Relaxed structures from a DFT study of SiH3OCH(CH2N(CH3)2)(CH3) adsorbed on Si-terminated NiSi2(111)

They can include metastable forms and reference structures, such as a clean host or a free molecule. Learned potentials proposed many of the starting structures, and made any amorphous part.

A slab (C5H15NNi36OSi73), relaxed in rev-vdW-DF2 with the first 54 atoms held:
131
Lattice="11.5344 0 0 -5.7672 9.9891 0 0 0 30" pbc="T T F"
Si 0 2.22 6
Si 3.845 2.22 6
Si 7.69 2.22 6
Si -1.922 5.55 6
Si 1.922 5.55 6
Si 5.767 5.55 6
Si -3.845 8.879 6
Si 0 8.879 6
Si 3.845 8.879 6
Ni 1.922 1.11 6.785
Ni 5.767 1.11 6.785
Ni 9.612 1.11 6.785
Ni 0 4.44 6.785
Ni 3.845 4.44 6.785
Ni 7.69 4.44 6.785
Ni -1.922 7.769 6.785
Ni 1.922 7.769 6.785
Ni 5.767 7.769 6.785
Si 0 0 7.57
Si 3.845 0 7.57
Si 7.69 0 7.57
Si -1.922 3.33 7.57
Si 1.922 3.33 7.57
Si 5.767 3.33 7.57
Si -3.845 6.659 7.57
Si 0 6.659 7.57
Si 3.845 6.659 7.57
Si 1.922 1.11 9.139
Si 5.767 1.11 9.139
Si 9.612 1.11 9.139
Si 0 4.44 9.139
Si 3.845 4.44 9.139
Si 7.69 4.44 9.139
Si -1.922 7.769 9.139
Si 1.922 7.769 9.139
Si 5.767 7.769 9.139
Ni 0 0 9.924
Ni 3.845 0 9.924
Ni 7.69 0 9.924
Ni -1.922 3.33 9.924
Ni 1.922 3.33 9.924
Ni 5.767 3.33 9.924
Ni -3.845 6.659 9.924
Ni 0 6.659 9.924
Ni 3.845 6.659 9.924
Si 0 2.22 10.709
Si 3.845 2.22 10.709
Si 7.69 2.22 10.709
Si -1.922 5.55 10.709
Si 1.922 5.55 10.709
Si 5.767 5.55 10.709
Si -3.845 8.879 10.709
Si 0 8.879 10.709
Si 3.845 8.879 10.709
Si -1.89 3.308 12.273
Si 1.957 3.31 12.273
Si 5.803 3.311 12.273
Si -3.811 6.64 12.271
Si 0.034 6.639 12.271
Si 3.88 6.642 12.273
Si -5.734 9.968 12.271
Si -1.888 9.97 12.275
Si 1.958 9.968 12.271
Ni 0.036 2.196 13.063
Ni 3.883 2.202 13.06
Ni 7.725 2.195 13.069
Ni -1.887 5.527 13.066
Ni 1.96 5.53 13.061
Ni 5.806 5.53 13.063
Ni -3.811 8.857 13.061
Ni 0.041 8.857 13.059
Ni 3.882 8.86 13.068
Si 1.966 1.086 13.85
Si 0.04 4.416 13.843
Si 3.886 4.418 13.846
Si 1.963 7.747 13.848
Si -1.882 7.751 13.846
Si 5.802 1.083 13.857
Si 9.651 1.087 13.854
Si 7.727 4.415 13.85
Si 5.806 7.747 13.851
Si 0.061 2.178 15.441
Si 3.904 2.207 15.446
Si 7.735 2.177 15.448
Si -1.87 5.524 15.441
Si 1.976 5.516 15.435
Si 5.827 5.517 15.444
Si -3.802 8.84 15.445
Si 0.076 8.837 15.443
Si 3.903 8.852 15.45
Ni 0.052 4.402 16.148
Ni -1.863 7.748 16.149
Ni 1.994 1.074 16.154
Ni 5.808 1.066 16.164
Ni 9.668 1.077 16.164
Ni 3.901 4.416 16.153
Ni 7.745 4.401 16.158
Ni 1.988 7.733 16.158
Ni 5.821 7.736 16.161
Si -1.867 3.296 16.865
Si 1.976 3.299 16.876
Si 5.818 3.289 16.898
Si -3.787 6.626 16.885
Si 0.063 6.62 16.873
Si 3.903 6.627 16.877
Si -5.701 9.962 16.897
Si -1.874 9.95 16.908
Si 1.97 9.958 16.904
H -1.548 7.881 18.785
H 3.914 2.313 18.852
O -1.964 9.889 18.883
H -3.702 7.936 19.57
C -1.69 8.623 19.59
H 0.436 8.936 19.679
Si 3.259 1.321 19.765
H 1.82 1.692 19.775
H -5.267 9.534 19.835
C -2.971 8.264 20.328
C -0.395 8.736 20.373
H -0.192 7.777 20.875
C -4.983 9.513 20.897
H -2.805 7.412 21.014
N -3.522 9.44 21.021
H 3.978 1.468 21.063
H -0.414 9.534 21.127
H 0.424 0.449 21.369
H 6.061 8.648 21.383
C -3.127 9.508 22.43
H -2.038 9.433 22.528
H 2.322 0.482 22.853
H -3.593 8.692 23.016

A slab (C5H15NNi36OSi73), relaxed in rev-vdW-DF2 with the first 54 atoms held:
131
Lattice="11.5344 0 0 -5.7672 9.9891 0 0 0 30" pbc="T T F"
Si 0 2.22 6
Si 3.845 2.22 6
Si 7.69 2.22 6
Si -1.922 5.55 6
Si 1.922 5.55 6
Si 5.767 5.55 6
Si -3.845 8.879 6
Si 0 8.879 6
Si 3.845 8.879 6
Ni 1.922 1.11 6.785
Ni 5.767 1.11 6.785
Ni 9.612 1.11 6.785
Ni 0 4.44 6.785
Ni 3.845 4.44 6.785
Ni 7.69 4.44 6.785
Ni -1.922 7.769 6.785
Ni 1.922 7.769 6.785
Ni 5.767 7.769 6.785
Si 0 0 7.57
Si 3.845 0 7.57
Si 7.69 0 7.57
Si -1.922 3.33 7.57
Si 1.922 3.33 7.57
Si 5.767 3.33 7.57
Si -3.845 6.659 7.57
Si 0 6.659 7.57
Si 3.845 6.659 7.57
Si 1.922 1.11 9.139
Si 5.767 1.11 9.139
Si 9.612 1.11 9.139
Si 0 4.44 9.139
Si 3.845 4.44 9.139
Si 7.69 4.44 9.139
Si -1.922 7.769 9.139
Si 1.922 7.769 9.139
Si 5.767 7.769 9.139
Ni 0 0 9.924
Ni 3.845 0 9.924
Ni 7.69 0 9.924
Ni -1.922 3.33 9.924
Ni 1.922 3.33 9.924
Ni 5.767 3.33 9.924
Ni -3.845 6.659 9.924
Ni 0 6.659 9.924
Ni 3.845 6.659 9.924
Si 0 2.22 10.709
Si 3.845 2.22 10.709
Si 7.69 2.22 10.709
Si -1.922 5.55 10.709
Si 1.922 5.55 10.709
Si 5.767 5.55 10.709
Si -3.845 8.879 10.709
Si 0 8.879 10.709
Si 3.845 8.879 10.709
Si -1.889 3.31 12.275
Si 1.956 3.311 12.272
Si 5.801 3.31 12.271
Si -3.81 6.64 12.271
Si 0.034 6.641 12.271
Si 3.878 6.643 12.273
Si -5.733 9.969 12.272
Si -1.887 9.968 12.273
Si 1.955 9.969 12.271
Ni 0.038 2.196 13.059
Ni 3.882 2.198 13.061
Ni 7.723 2.196 13.06
Ni -1.885 5.532 13.061
Ni 1.958 5.531 13.064
Ni 5.804 5.53 13.065
Ni -3.807 8.857 13.064
Ni 0.038 8.857 13.067
Ni 3.88 8.862 13.069
Si 1.961 1.087 13.845
Si 5.806 1.086 13.85
Si 0.036 4.414 13.848
Si 3.883 4.418 13.843
Si 7.732 4.415 13.847
Si 5.805 7.75 13.85
Si 9.651 1.094 13.858
Si -1.883 7.748 13.851
Si 1.962 7.748 13.853
Si 0.071 2.177 15.444
Si 3.902 2.191 15.436
Si 7.727 2.178 15.445
Si -1.867 5.533 15.446
Si 1.967 5.519 15.44
Si 5.829 5.518 15.442
Si -3.792 8.844 15.442
Si 3.896 8.864 15.448
Si 0.059 8.844 15.451
Ni 3.898 4.414 16.15
Ni 1.986 1.073 16.151
Ni 5.816 1.073 16.16
Ni 9.667 1.1 16.166
Ni 0.046 4.396 16.152
Ni 7.753 4.401 16.15
Ni -1.866 7.74 16.161
Ni 1.979 7.739 16.163
Ni 5.817 7.743 16.158
Si -1.868 3.311 16.91
Si 1.979 3.3 16.873
Si 5.814 3.296 16.878
Si -3.793 6.63 16.884
Si 0.054 6.616 16.895
Si 3.898 6.63 16.864
Si -5.717 9.966 16.895
Si -1.869 9.956 16.877
Si 1.983 9.966 16.907
H 0.127 2.093 18.85
H 7.738 4.155 18.784
O -1.874 3.441 18.885
C 8.443 3.887 19.59
H -2.601 5.956 19.552
H 7.573 1.924 19.692
Si -0.375 3.169 19.764
H 0.697 4.199 19.77
H -0.423 6.449 19.831
C -2.715 5.17 20.317
C 7.852 2.736 20.381
H 6.936 3.077 20.888
C -0.594 6.218 20.893
N -1.428 5.016 21.015
H 8.009 5.489 20.998
H 8.541 2.328 21.132
H -0.623 2.48 21.063
H 0.381 6.035 21.368
H -1.07 7.092 21.378
C -1.584 4.648 22.424
H 9.31 3.764 22.522
H -0.599 4.409 22.851
H -2.031 5.476 23.006

A slab (C5H15NNi36OSi73), relaxed in rev-vdW-DF2 with the first 54 atoms held:
131
Lattice="11.5344 0 0 -5.7672 9.9891 0 0 0 30" pbc="T T F"
Si 0 2.22 6
Si 3.845 2.22 6
Si 7.69 2.22 6
Si -1.922 5.55 6
Si 1.922 5.55 6
Si 5.767 5.55 6
Si -3.845 8.879 6
Si 0 8.879 6
Si 3.845 8.879 6
Ni 1.922 1.11 6.785
Ni 5.767 1.11 6.785
Ni 9.612 1.11 6.785
Ni 0 4.44 6.785
Ni 3.845 4.44 6.785
Ni 7.69 4.44 6.785
Ni -1.922 7.769 6.785
Ni 1.922 7.769 6.785
Ni 5.767 7.769 6.785
Si 0 0 7.57
Si 3.845 0 7.57
Si 7.69 0 7.57
Si -1.922 3.33 7.57
Si 1.922 3.33 7.57
Si 5.767 3.33 7.57
Si -3.845 6.659 7.57
Si 0 6.659 7.57
Si 3.845 6.659 7.57
Si 1.922 1.11 9.139
Si 5.767 1.11 9.139
Si 9.612 1.11 9.139
Si 0 4.44 9.139
Si 3.845 4.44 9.139
Si 7.69 4.44 9.139
Si -1.922 7.769 9.139
Si 1.922 7.769 9.139
Si 5.767 7.769 9.139
Ni 0 0 9.924
Ni 3.845 0 9.924
Ni 7.69 0 9.924
Ni -1.922 3.33 9.924
Ni 1.922 3.33 9.924
Ni 5.767 3.33 9.924
Ni -3.845 6.659 9.924
Ni 0 6.659 9.924
Ni 3.845 6.659 9.924
Si 0 2.22 10.709
Si 3.845 2.22 10.709
Si 7.69 2.22 10.709
Si -1.922 5.55 10.709
Si 1.922 5.55 10.709
Si 5.767 5.55 10.709
Si -3.845 8.879 10.709
Si 0 8.879 10.709
Si 3.845 8.879 10.709
Si -1.89 3.31 12.274
Si 1.958 3.31 12.272
Si 5.801 3.311 12.272
Si -3.811 6.64 12.271
Si 0.033 6.641 12.271
Si 3.88 6.641 12.272
Si -5.732 9.968 12.271
Si -1.888 9.97 12.274
Si 1.956 9.969 12.271
Ni 0.039 2.196 13.062
Ni 3.883 2.201 13.062
Ni 7.723 2.197 13.069
Ni -1.887 5.531 13.07
Ni 1.96 5.53 13.059
Ni 5.804 5.529 13.064
Ni -3.809 8.856 13.061
Ni 0.038 8.858 13.062
Ni 3.882 8.858 13.062
Si 9.652 1.088 13.845
Si 0.041 4.416 13.842
Si 3.884 4.417 13.847
Si 1.962 7.747 13.845
Si 5.807 7.747 13.848
Si 1.968 1.084 13.857
Si 5.801 1.084 13.862
Si 7.726 4.416 13.851
Si -1.883 7.753 13.861
Si 0.066 2.18 15.437
Si 7.732 2.183 15.447
Si -1.872 5.528 15.446
Si 1.977 5.516 15.432
Si 5.825 5.516 15.445
Si -3.796 8.838 15.446
Si 0.069 8.842 15.447
Si 3.901 8.85 15.439
Si 3.904 2.202 15.45
Ni 0.053 4.402 16.147
Ni 1.997 1.067 16.165
Ni 5.808 1.068 16.173
Ni 9.669 1.081 16.151
Ni 3.9 4.415 16.153
Ni 7.742 4.404 16.16
Ni 1.985 7.733 16.151
Ni 5.819 7.737 16.156
Ni -1.863 7.754 16.175
Si -1.868 3.297 16.864
Si 1.977 3.298 16.876
Si 5.815 3.29 16.905
Si -3.789 6.626 16.891
Si 0.059 6.616 16.868
Si 3.901 6.629 16.878
Si -5.708 9.966 16.873
Si 1.981 9.962 16.885
Si -1.868 9.954 16.951
H 3.7 2.317 18.9
H 0.465 8.601 18.932
O -1.926 9.929 18.984
H -1.902 7.872 19.084
H -4.139 8.482 19.168
H 1.614 1.619 19.73
C -1.556 8.707 19.716
Si 3.072 1.297 19.81
C -0.056 8.646 19.898
H -5.399 9.445 19.972
C -4.543 8.779 20.145
H 0.21 7.736 20.461
H 0.304 9.527 20.453
H 6.647 7.87 20.672
N -3.523 9.491 20.932
H 3.729 1.564 21.129
C -2.288 8.72 21.064
H -2.471 7.683 21.405
H -1.664 9.223 21.819
H 0.834 0.579 22.046
C -4.069 9.913 22.223
H 2.461 0.485 22.78
H -4.396 9.046 22.825

A slab (C5H15NNi36OSi73), relaxed in rev-vdW-DF2 with the first 54 atoms held:
131
Lattice="11.5344 0 0 -5.7672 9.9891 0 0 0 30" pbc="T T F"
Si 0 2.22 6
Si 3.845 2.22 6
Si 7.69 2.22 6
Si -1.922 5.55 6
Si 1.922 5.55 6
Si 5.767 5.55 6
Si -3.845 8.879 6
Si 0 8.879 6
Si 3.845 8.879 6
Ni 1.922 1.11 6.785
Ni 5.767 1.11 6.785
Ni 9.612 1.11 6.785
Ni 0 4.44 6.785
Ni 3.845 4.44 6.785
Ni 7.69 4.44 6.785
Ni -1.922 7.769 6.785
Ni 1.922 7.769 6.785
Ni 5.767 7.769 6.785
Si 0 0 7.57
Si 3.845 0 7.57
Si 7.69 0 7.57
Si -1.922 3.33 7.57
Si 1.922 3.33 7.57
Si 5.767 3.33 7.57
Si -3.845 6.659 7.57
Si 0 6.659 7.57
Si 3.845 6.659 7.57
Si 1.922 1.11 9.139
Si 5.767 1.11 9.139
Si 9.612 1.11 9.139
Si 0 4.44 9.139
Si 3.845 4.44 9.139
Si 7.69 4.44 9.139
Si -1.922 7.769 9.139
Si 1.922 7.769 9.139
Si 5.767 7.769 9.139
Ni 0 0 9.924
Ni 3.845 0 9.924
Ni 7.69 0 9.924
Ni -1.922 3.33 9.924
Ni 1.922 3.33 9.924
Ni 5.767 3.33 9.924
Ni -3.845 6.659 9.924
Ni 0 6.659 9.924
Ni 3.845 6.659 9.924
Si 0 2.22 10.709
Si 3.845 2.22 10.709
Si 7.69 2.22 10.709
Si -1.922 5.55 10.709
Si 1.922 5.55 10.709
Si 5.767 5.55 10.709
Si -3.845 8.879 10.709
Si 0 8.879 10.709
Si 3.845 8.879 10.709
Si -1.891 3.31 12.273
Si 1.957 3.31 12.273
Si 5.803 3.309 12.271
Si -3.811 6.639 12.271
Si 0.033 6.64 12.273
Si 3.878 6.64 12.275
Si -5.733 9.969 12.271
Si -1.886 9.969 12.273
Si 1.957 9.971 12.271
Ni 0.036 2.198 13.06
Ni 3.885 2.199 13.064
Ni 7.725 2.198 13.068
Ni -1.888 5.528 13.064
Ni 1.956 5.528 13.06
Ni 5.806 5.526 13.06
Ni -3.807 8.857 13.066
Ni 0.04 8.858 13.068
Ni 3.881 8.862 13.06
Si 1.962 1.088 13.843
Si 9.65 1.089 13.85
Si 0.038 4.418 13.846
Si 3.883 4.421 13.849
Si 7.729 4.416 13.85
Si -1.88 7.746 13.85
Si 5.803 7.745 13.846
Si 5.807 1.086 13.854
Si 1.967 7.744 13.858
Si 0.058 2.185 15.436
Si 3.907 2.196 15.44
Si 7.741 2.185 15.45
Si -1.867 5.522 15.443
Si 1.961 5.51 15.446
Si 5.836 5.509 15.444
Si -3.793 8.841 15.442
Si 0.071 8.842 15.449
Si 3.9 8.867 15.445
Ni 1.985 1.076 16.149
Ni 5.825 1.076 16.164
Ni 9.667 1.086 16.159
Ni 0.048 4.403 16.153
Ni 3.897 4.421 16.152
Ni 7.749 4.405 16.159
Ni -1.86 7.739 16.158
Ni 1.997 7.728 16.166
Ni 5.813 7.732 16.15
Si -1.868 3.3 16.876
Si 1.979 3.296 16.875
Si 5.813 3.304 16.893
Si -3.786 6.629 16.882
Si 0.065 6.627 16.898
Si 3.912 6.621 16.909
Si 1.982 9.949 16.907
Si -5.709 9.965 16.876
Si -1.865 9.957 16.865
H 1.856 5.488 18.848
H 5.579 7.894 18.785
O 4.015 6.567 18.884
H 6.564 5.971 19.556
C 4.999 7.411 19.591
H 3.71 9.128 19.692
H 5.922 3.83 19.826
H 3.412 3.955 19.767
Si 3.041 5.395 19.763
C 5.931 6.454 20.32
C 4.283 8.489 20.381
C 5.805 4.089 20.889
H 5.028 9.121 20.887
N 5.166 5.405 21.014
H 6.604 7.005 21.004
H 2.562 5.949 21.062
H 3.59 8.087 21.133
H 5.169 3.328 21.361
H 6.8 4.075 21.373
C 4.92 5.718 22.424
H 4.463 6.709 22.524
H 4.229 4.975 22.848
H 5.861 5.699 23.007

A slab (C5H15NNi36OSi73), relaxed in rev-vdW-DF2 with the first 54 atoms held:
131
Lattice="11.5344 0 0 -5.7672 9.9891 0 0 0 30" pbc="T T F"
Si 0 2.22 6
Si 3.845 2.22 6
Si 7.69 2.22 6
Si -1.922 5.55 6
Si 1.922 5.55 6
Si 5.767 5.55 6
Si -3.845 8.879 6
Si 0 8.879 6
Si 3.845 8.879 6
Ni 1.922 1.11 6.785
Ni 5.767 1.11 6.785
Ni 9.612 1.11 6.785
Ni 0 4.44 6.785
Ni 3.845 4.44 6.785
Ni 7.69 4.44 6.785
Ni -1.922 7.769 6.785
Ni 1.922 7.769 6.785
Ni 5.767 7.769 6.785
Si 0 0 7.57
Si 3.845 0 7.57
Si 7.69 0 7.57
Si -1.922 3.33 7.57
Si 1.922 3.33 7.57
Si 5.767 3.33 7.57
Si -3.845 6.659 7.57
Si 0 6.659 7.57
Si 3.845 6.659 7.57
Si 1.922 1.11 9.139
Si 5.767 1.11 9.139
Si 9.612 1.11 9.139
Si 0 4.44 9.139
Si 3.845 4.44 9.139
Si 7.69 4.44 9.139
Si -1.922 7.769 9.139
Si 1.922 7.769 9.139
Si 5.767 7.769 9.139
Ni 0 0 9.924
Ni 3.845 0 9.924
Ni 7.69 0 9.924
Ni -1.922 3.33 9.924
Ni 1.922 3.33 9.924
Ni 5.767 3.33 9.924
Ni -3.845 6.659 9.924
Ni 0 6.659 9.924
Ni 3.845 6.659 9.924
Si 0 2.22 10.709
Si 3.845 2.22 10.709
Si 7.69 2.22 10.709
Si -1.922 5.55 10.709
Si 1.922 5.55 10.709
Si 5.767 5.55 10.709
Si -3.845 8.879 10.709
Si 0 8.879 10.709
Si 3.845 8.879 10.709
Si -1.888 3.31 12.274
Si 1.956 3.309 12.271
Si 5.802 3.308 12.271
Si -3.809 6.639 12.272
Si 0.034 6.639 12.272
Si 3.877 6.639 12.274
Si -5.734 9.97 12.271
Si -1.887 9.97 12.272
Si 1.956 9.969 12.271
Ni 0.038 2.198 13.062
Ni 3.882 2.198 13.062
Ni 7.725 2.196 13.061
Ni -1.884 5.53 13.062
Ni 1.955 5.525 13.069
Ni 5.806 5.525 13.062
Ni -3.807 8.859 13.059
Ni 0.037 8.858 13.063
Ni 3.88 8.86 13.07
Si 1.962 1.087 13.845
Si 5.807 1.087 13.848
Si 3.884 4.417 13.845
Si -1.883 7.746 13.847
Si 5.808 7.745 13.842
Si 9.652 1.093 13.86
Si 0.034 4.413 13.863
Si 7.735 4.413 13.856
Si 1.958 7.745 13.85
Si 0.068 2.181 15.447
Si 3.901 2.189 15.439
Si 7.737 2.177 15.446
Si 1.964 5.511 15.447
Si 5.833 5.508 15.436
Si -3.79 8.844 15.432
Si 0.057 8.844 15.445
Si 3.894 8.856 15.445
Si -1.864 5.53 15.45
Ni 5.819 7.73 16.146
Ni 1.984 1.073 16.151
Ni 5.819 1.077 16.155
Ni 9.671 1.093 16.174
Ni 0.04 4.396 16.174
Ni 3.901 4.409 16.152
Ni 7.764 4.395 16.164
Ni -1.868 7.743 16.154
Ni 1.975 7.732 16.159
Si 1.981 3.301 16.885
Si 5.826 3.305 16.873
Si -3.791 6.626 16.876
Si 0.047 6.618 16.905
Si 3.899 6.625 16.864
Si -5.709 9.944 16.867
Si -1.867 9.958 16.878
Si 1.977 9.954 16.89
Si -1.869 3.292 16.95
H 0.459 1.939 18.932
H -2.082 5.638 18.905
O 9.6 3.26 18.984
H 9.627 1.203 19.079
H 7.388 1.808 19.162
C 9.971 2.038 19.713
H 7.366 4.931 19.728
Si 8.825 4.614 19.81
C -0.064 1.979 19.897
H 6.124 2.763 19.968
C 6.983 2.1 20.14
H 0.203 1.068 20.457
H 0.294 2.859 20.455
H 6.641 1.189 20.664
N 7.999 2.813 20.928
C 9.237 2.046 21.06
H -2.057 4.88 21.132
H 9.056 1.007 21.398
H 9.859 2.547 21.818
H 6.585 3.883 22.045
C 7.451 3.23 22.22
H 7.126 2.36 22.819
H 8.211 3.791 22.78

A slab (C5H15NNi36OSi73), relaxed in rev-vdW-DF2 with the first 54 atoms held:
131
Lattice="11.5344 0 0 -5.7672 9.9891 0 0 0 30" pbc="T T F"
Si 0 2.22 6
Si 3.845 2.22 6
Si 7.69 2.22 6
Si -1.922 5.55 6
Si 1.922 5.55 6
Si 5.767 5.55 6
Si -3.845 8.879 6
Si 0 8.879 6
Si 3.845 8.879 6
Ni 1.922 1.11 6.785
Ni 5.767 1.11 6.785
Ni 9.612 1.11 6.785
Ni 0 4.44 6.785
Ni 3.845 4.44 6.785
Ni 7.69 4.44 6.785
Ni -1.922 7.769 6.785
Ni 1.922 7.769 6.785
Ni 5.767 7.769 6.785
Si 0 0 7.57
Si 3.845 0 7.57
Si 7.69 0 7.57
Si -1.922 3.33 7.57
Si 1.922 3.33 7.57
Si 5.767 3.33 7.57
Si -3.845 6.659 7.57
Si 0 6.659 7.57
Si 3.845 6.659 7.57
Si 1.922 1.11 9.139
Si 5.767 1.11 9.139
Si 9.612 1.11 9.139
Si 0 4.44 9.139
Si 3.845 4.44 9.139
Si 7.69 4.44 9.139
Si -1.922 7.769 9.139
Si 1.922 7.769 9.139
Si 5.767 7.769 9.139
Ni 0 0 9.924
Ni 3.845 0 9.924
Ni 7.69 0 9.924
Ni -1.922 3.33 9.924
Ni 1.922 3.33 9.924
Ni 5.767 3.33 9.924
Ni -3.845 6.659 9.924
Ni 0 6.659 9.924
Ni 3.845 6.659 9.924
Si 0 2.22 10.709
Si 3.845 2.22 10.709
Si 7.69 2.22 10.709
Si -1.922 5.55 10.709
Si 1.922 5.55 10.709
Si 5.767 5.55 10.709
Si -3.845 8.879 10.709
Si 0 8.879 10.709
Si 3.845 8.879 10.709
Si -1.888 3.311 12.273
Si 1.959 3.308 12.272
Si 5.799 3.31 12.274
Si -3.813 6.639 12.272
Si 0.031 6.642 12.276
Si 3.882 6.637 12.27
Si -5.731 9.969 12.272
Si -1.891 9.972 12.272
Si 1.955 9.973 12.271
Ni 0.04 2.197 13.061
Ni 3.88 2.197 13.067
Ni 7.726 2.201 13.06
Ni -1.892 5.528 13.069
Ni 1.962 5.526 13.059
Ni 5.805 5.528 13.067
Ni -3.809 8.858 13.064
Ni 0.034 8.866 13.068
Ni 3.883 8.857 13.053
Si 9.65 1.088 13.835
Si 0.039 4.417 13.838
Si -1.886 7.749 13.849
Si 1.96 7.747 13.834
Si 5.806 7.745 13.847
Si 1.965 1.087 13.855
Si 5.806 1.098 13.871
Si 3.889 4.414 13.861
Si 7.723 4.415 13.869
Si 0.063 2.189 15.439
Si 7.752 2.187 15.444
Si -1.881 5.517 15.447
Si 1.989 5.505 15.434
Si -3.788 8.847 15.447
Si 3.901 8.844 15.421
Si 0.046 8.865 15.443
Si 3.893 2.184 15.462
Si 5.827 5.523 15.459
Ni 9.673 1.069 16.135
Ni 0.059 4.41 16.138
Ni 1.969 7.735 16.135
Ni 1.975 1.076 16.165
Ni 5.827 1.102 16.19
Ni 3.919 4.397 16.169
Ni 7.731 4.4 16.188
Ni -1.867 7.738 16.158
Ni 5.823 7.742 16.154
Si 3.888 6.642 16.85
Si -1.864 3.3 16.856
Si 1.977 3.306 16.899
Si -3.792 6.626 16.907
Si 0.055 6.624 16.861
Si 1.98 9.947 16.851
Si -5.717 9.957 16.878
Si -1.866 9.958 16.894
Si 5.837 3.302 17.007
H 8.24 1.885 18.764
H 4.23 4.919 19.05
H 5.91 5.542 19.083
H 3.747 2.708 19.176
N 5.728 3.425 19.164
H 4.984 1.435 19.289
H -0.245 2.32 19.313
H 7.653 4.143 19.523
C 5.224 4.786 19.492
C 4.716 2.441 19.622
H 6.565 0.317 19.677
C 7.904 2.04 19.807
H -1.276 4.489 19.769
C 7.038 3.306 19.89
C 7.318 0.747 20.349
Si -1.069 3.101 20.287
H 8.132 0.014 20.44
O 9.03 2.349 20.645
H 5.162 4.899 20.587
H 4.636 2.47 20.721
H 6.827 3.483 20.961
H 6.878 0.9 21.347
H -0.368 3.159 21.602
